Relaxed structures: TiAu9

One point defect at a time was put into TiAu9: Au vacancy (site 1 of 5); Au vacancy (site 2 of 5); Ti-on-Au antisite (site 2 of 5). The perfect cell has 30 atoms. Its lattice was held, and the atoms relaxed.

A neutral Au vacancy (site 1 of 5) in TiAu9 (C2/m), 30-atom cell, relaxed in r2SCAN:
{"group": "C2/m", "cell": {"a": 9.146, "b": 12.18, "c": 9.326, "beta": 91.66}, "sites": [["Au", "4h", 0, 0.1679, 0.5], ["Au", "4i", 0.0914, 0.5, 0.8053], ["Au", "4i", 0.1044, 0, 0.2939], ["Au", "4i", 0.2023, 0.5, 0.0985], ["Au", "4i", 0.2036, 0, 0.5957], ["Au", "8j", 0.0905, 0.1671, 0.8041], ["Au", "8j", 0.0988, 0.3364, 0.2987], ["Au", "8j", 0.1963, 0.3364, 0.5982], ["Au", "8j", 0.2026, 0.1665, 0.0938], ["Ti", "2a", 0, 0, 0], ["Ti", "4g", 0, 0.3336, 0]]}

A neutral Au vacancy (site 1 of 5) in TiAu9 (C2/m), 30-atom cell, relaxed in PBEsol:
{"group": "C2/m", "cell": {"a": 9.08, "b": 12.075, "c": 9.207, "beta": 91.34}, "sites": [["Au", "4h", 0, 0.1674, 0.5], ["Au", "4i", 0.0924, 0.5, 0.8035], ["Au", "4i", 0.1036, 0, 0.2949], ["Au", "4i", 0.2012, 0.5, 0.0982], ["Au", "4i", 0.2041, 0, 0.5969], ["Au", "8j", 0.0923, 0.1671, 0.8033], ["Au", "8j", 0.099, 0.3357, 0.2988], ["Au", "8j", 0.1968, 0.3361, 0.5986], ["Au", "8j", 0.2018, 0.1663, 0.0944], ["Ti", "2a", 0, 0, 0], ["Ti", "4g", 0, 0.3337, 0]]}

A neutral Au vacancy (site 2 of 5) in TiAu9 (C2/m), 30-atom cell, relaxed in r2SCAN:
29
Lattice="-4.5731 -6.0901 0.005 -4.5731 6.0901 0.005 0.2597 0 -9.3222" pbc="T T T"
Ti -4.327 -2.061 -9.288
Ti -4.327 2.061 -9.288
Au -7.07 -1.995 -8.399
Au -2.5 0 -8.438
Au -7.07 1.995 -8.399
Au -5.14 -4.175 -7.484
Au -5.22 0 -7.454
Au -5.14 4.175 -7.484
Au -3.462 -2.057 -6.593
Au -3.462 2.057 -6.593
Au -6.265 -2.003 -5.615
Au -1.659 0 -5.603
Au -6.265 2.003 -5.615
Au -4.413 -4.109 -4.709
Au -4.413 4.109 -4.709
Au -4.458 0 -4.645
Au -7.216 0 -3.764
Au -2.636 -2.04 -3.748
Au -2.636 2.04 -3.748
Au -0.854 0 -2.75
Au -5.441 -2.02 -2.732
Au -5.441 2.02 -2.732
Au -3.693 -4.054 -1.815
Au -3.706 0 -1.789
Au -3.693 4.054 -1.815
Au -1.83 -2.034 -0.87
Au -1.83 2.034 -0.87
Au -6.401 0 -0.829
Ti -9.144 0 0.008

A neutral Au vacancy (site 2 of 5) in TiAu9 (C2/m), 30-atom cell, relaxed in PBEsol:
29
Lattice="-4.5399 -6.0374 -0.008 -4.5399 6.0374 -0.008 0.2314 0 -9.2038" pbc="T T T"
Ti -4.321 -2.034 -9.187
Ti -8.845 0 -9.209
Ti -4.321 2.034 -9.187
Au -7.056 -1.981 -8.315
Au -2.506 0 -8.334
Au -7.056 1.981 -8.315
Au -5.147 -4.109 -7.395
Au -5.218 0 -7.377
Au -5.147 4.109 -7.395
Au -3.454 -2.029 -6.507
Au -3.454 2.029 -6.507
Au -6.239 -1.986 -5.565
Au -6.239 1.986 -5.565
Au -1.654 0 -5.539
Au -4.399 -4.062 -4.653
Au -4.399 4.062 -4.653
Au -4.435 0 -4.604
Au -2.623 -2.019 -3.7
Au -7.177 0 -3.734
Au -2.623 2.019 -3.7
Au -5.406 -2.003 -2.724
Au -0.851 0 -2.719
Au -5.406 2.003 -2.724
Au -3.657 -4.018 -1.812
Au -3.67 0 -1.789
Au -3.657 4.018 -1.812
Au -1.808 -2.016 -0.866
Au -1.808 2.016 -0.866
Au -6.353 0 -0.847

A neutral Ti-on-Au antisite (site 2 of 5) in TiAu9 (C2/m), 30-atom cell, relaxed in r2SCAN:
30
Lattice="-4.5731 -6.0901 0.005 -4.5731 6.0901 0.005 0.2597 0 -9.3222" pbc="T T T"
Ti -4.345 -2.055 -9.312
Ti -4.345 2.055 -9.312
Au -2.561 0 -8.463
Au -7.086 -1.969 -8.387
Au -7.086 1.969 -8.387
Au -5.17 -4.158 -7.499
Au -5.259 0 -7.471
Au -5.17 4.158 -7.499
Au -3.455 -2.022 -6.607
Au -3.455 2.022 -6.607
Ti -7.968 0 -6.44
Au -6.218 -2.036 -5.6
Au -1.597 0 -5.633
Au -6.218 2.036 -5.6
Au -4.385 -4.102 -4.67
Au -4.378 0 -4.657
Au -4.385 4.102 -4.67
Au -2.617 -2.041 -3.755
Au -2.617 2.041 -3.755
Au -7.161 0 -3.746
Au -5.422 -2.033 -2.729
Au -0.904 0 -2.732
Au -5.422 2.033 -2.729
Au -3.719 -4.072 -1.808
Au -3.708 0 -1.809
Au -3.719 4.072 -1.808
Au -1.872 -2.069 -0.862
Au -6.415 0 -0.88
Au -1.872 2.069 -0.862
Ti -0.067 0 -0.062

A neutral Ti-on-Au antisite (site 2 of 5) in TiAu9 (C2/m), 30-atom cell, relaxed in PBEsol:
30
Lattice="-4.5399 -6.0374 -0.008 -4.5399 6.0374 -0.008 0.2314 0 -9.2038" pbc="T T T"
Ti -4.334 -2.032 -9.209
Ti -4.334 2.032 -9.209
Au -2.556 0 -8.358
Au -7.064 -1.957 -8.303
Au -7.064 1.957 -8.303
Au -5.166 -4.104 -7.414
Au -5.244 0 -7.389
Au -5.166 4.104 -7.414
Au -3.449 -2.004 -6.52
Au -3.449 2.004 -6.52
Ti -7.937 0 -6.382
Au -1.616 0 -5.564
Au -6.195 -2.023 -5.548
Au -6.195 2.023 -5.548
Au -4.376 -4.064 -4.621
Au -4.379 0 -4.611
Au -4.376 4.064 -4.621
Au -2.613 -2.021 -3.706
Au -7.129 0 -3.714
Au -2.613 2.021 -3.706
Au -5.39 -2.013 -2.718
Au -0.893 0 -2.709
Au -5.39 2.013 -2.718
Au -3.679 -4.034 -1.806
Au -3.671 0 -1.804
Au -3.679 4.034 -1.806
Au -1.846 -2.045 -0.863
Au -6.361 0 -0.886
Au -1.846 2.045 -0.863
Ti -0.06 0 -0.059
